Relaxed crystal structures

Ba7PbBi2O2 (I4/mmm), relaxed in r2SCAN:
{"group": "I4/mmm", "cell": {"a": 5.395, "c": 29.451}, "sites": [["Ba", "2a", 0, 0, 0], ["Ba", "4e", 0, 0, 0.1991], ["Ba", "8g", 0, 0.5, 0.0942], ["Pb", "2b", 0, 0, 0.5], ["Bi", "4e", 0, 0, 0.3203], ["O", "4e", 0, 0, 0.0951]]}

Bi2O2Te (I4/mmm), relaxed in PBEsol:
{"group": "I4/mmm", "cell": {"a": 3.967, "c": 12.625}, "sites": [["Bi", "4e", 0, 0, 0.3476], ["O", "4d", 0, 0.5, 0.25], ["Te", "2a", 0, 0, 0]]}
